Relaxed structures: Pn-3m SiC2N4(110) on Ia-3 La2O3(110)

3 cells of SiC2N4(110) on 2 of La2O3(110), with [1-11] along [001]; the film is strained by −1.4% and −1.4% in the plane and +2.5% along its normal. The learned potential PET-MAD placed the film on the substrate, for up to three pairs of terminations. DFT then relaxed up to 6 Å on each side of the interface, with the rest of the substrate held and the rest of the film rigid, and the same atoms of each slab alone.

The strained slab of Pn-3m SiC2N4(110) alone (48 C, 96 N and 24 Si atoms), relaxed in r2SCAN+rVV10:
168
Lattice="6.5441 9.2548 0 -13.0883 9.2548 0 0 0 32" pbc="T T F"
N 3.589 5.485 6.934
N 0.28 0.889 7.044
N -4.098 3.309 7.007
N 2.226 3.433 6.972
C -3.417 4.335 7.042
C 2.905 4.462 6.989
N -2.724 5.353 7.009
N 5.421 8.125 7.015
N -0.869 7.962 7.098
N -7.665 8.265 7.133
C -0.201 8.996 7.113
C 6.126 9.133 7.065
N 0.464 10.028 7.057
N -4.444 12.914 7.138
N -3.068 14.956 7.114
C -7.002 9.3 7.185
N -6.343 10.337 7.166
C -3.752 13.933 7.158
Si 4.596 6.738 7.709
Si 1.209 11.492 7.71
Si 1.179 2.228 7.76
Si -1.671 6.561 7.79
Si -8.334 6.768 7.765
N -7.009 5.705 7.906
Si -5.531 11.726 7.891
C -0.277 13.763 7.93
N -0.086 12.568 7.979
N -0.41 5.601 8.442
N -0.01 3.208 8.512
C -0.213 4.403 8.452
N -6.797 12.693 8.511
C -7.024 13.883 8.459
N -7.258 15.073 8.458
N 3.56 7.435 8.865
N -10.929 10.695 8.883
N -2.633 7.228 9.017
N -4.648 11.018 9.135
N 1.872 10.936 9.155
N -8.93 7.245 9.282
C 2.991 6.902 9.797
C -10.162 10.842 9.808
C -3.373 6.783 9.87
C -3.742 11.003 9.931
C 2.792 10.953 9.936
C -3.246 16.048 10.008
N -4.112 6.357 10.713
N 2.441 6.369 10.721
N -9.401 10.923 10.728
N -2.843 10.915 10.72
N 3.692 10.919 10.726
N -4.095 15.596 10.726
Si -1.91 1.706 12.112
N -0.937 3.059 12.117
C -0.212 4.012 12.121
N -6.012 4.954 12.106
N 0.532 4.954 12.106
Si -5.04 6.311 12.115
Si 1.504 6.311 12.115
N -6.078 7.643 12.136
N 0.466 7.643 12.136
C -6.744 8.639 12.118
C -0.2 8.639 12.118
N -7.427 9.62 12.089
N -0.883 9.62 12.089
N 5.661 9.62 12.089
Si -8.454 10.96 12.112
Si -1.91 10.96 12.112
N -7.481 12.314 12.117
N -0.937 12.314 12.117
C -6.756 13.267 12.121
C -0.212 13.267 12.121
N -6.012 14.208 12.106
Si -5.04 15.566 12.115
N -6.078 16.898 12.136
C -6.744 17.894 12.118
N -3.997 6.237 13.438
N 2.547 6.237 13.438
N -3.997 15.491 13.438
N -9.464 11.014 13.452
N -2.92 11.014 13.452
N 3.624 11.014 13.452
C -3.457 6.306 14.51
C 3.087 6.306 14.51
C -10.01 10.946 14.52
C -3.466 10.946 14.52
C 3.078 10.946 14.52
C -3.457 15.561 14.51
N -2.929 6.395 15.59
N 3.615 6.395 15.59
N -10.576 10.906 15.582
N -4.032 10.906 15.582
N 2.512 10.906 15.582
N -2.929 15.649 15.59
N 0.466 3.015 16.946
C -0.2 4.012 16.928
N -0.883 4.993 16.899
Si -8.454 6.333 16.922
Si -1.91 6.333 16.922
N -7.481 7.686 16.927
N -0.937 7.686 16.927
C -6.756 8.639 16.931
C -0.212 8.639 16.931
N -12.556 9.581 16.916
N -6.012 9.581 16.916
N 0.532 9.581 16.916
Si -11.584 10.938 16.925
Si -5.04 10.938 16.925
Si 1.504 10.938 16.925
N -6.078 12.27 16.946
N 0.466 12.27 16.946
C -6.744 13.267 16.928
C -0.2 13.266 16.928
N -7.427 14.248 16.899
N -0.883 14.248 16.899
Si -8.454 15.588 16.922
N -7.481 16.941 16.927
C -6.756 17.894 16.931
N -10.541 10.864 18.248
N -3.997 10.864 18.248
N 2.547 10.864 18.248
N -2.92 6.387 18.262
N 3.624 6.387 18.262
N -2.92 15.642 18.262
C -3.713 6.803 19.045
C 2.831 6.803 19.045
C -3.713 16.058 19.045
C -10.121 11.113 19.344
C -3.577 11.113 19.344
C 2.967 11.112 19.344
N -4.545 7.287 19.835
N 1.999 7.287 19.835
N -4.545 16.542 19.835
N -9.737 11.3 20.472
N -3.193 11.3 20.472
N 3.351 11.3 20.472
Si -5.794 6.575 20.622
Si 0.75 6.575 20.622
Si -5.794 15.829 20.622
N -5.801 4.933 20.739
N 0.743 4.933 20.739
N -5.801 14.188 20.739
C -0.162 4.136 21.069
C -6.706 13.39 21.069
C -0.162 13.39 21.069
N -0.912 3.27 21.337
N -6.953 7.524 21.346
N -0.409 7.523 21.346
N -7.456 12.525 21.337
N -0.912 12.525 21.337
N -6.953 16.778 21.346
C -7.256 8.738 21.398
C -0.712 8.738 21.398
C 5.832 8.738 21.398
N -7.663 9.841 21.492
N -1.119 9.841 21.492
N 5.425 9.841 21.492
Si -2.085 2.042 21.732
Si -8.629 11.296 21.732
Si -2.085 11.296 21.732
N -2.761 2.152 23.164
N -9.305 11.407 23.164
N -2.761 11.407 23.164
C -3.272 2.507 24.264
C -9.816 11.762 24.264
C -3.272 11.762 24.264
N -3.758 2.798 25.305
N -10.302 12.053 25.305
N -3.758 12.053 25.305
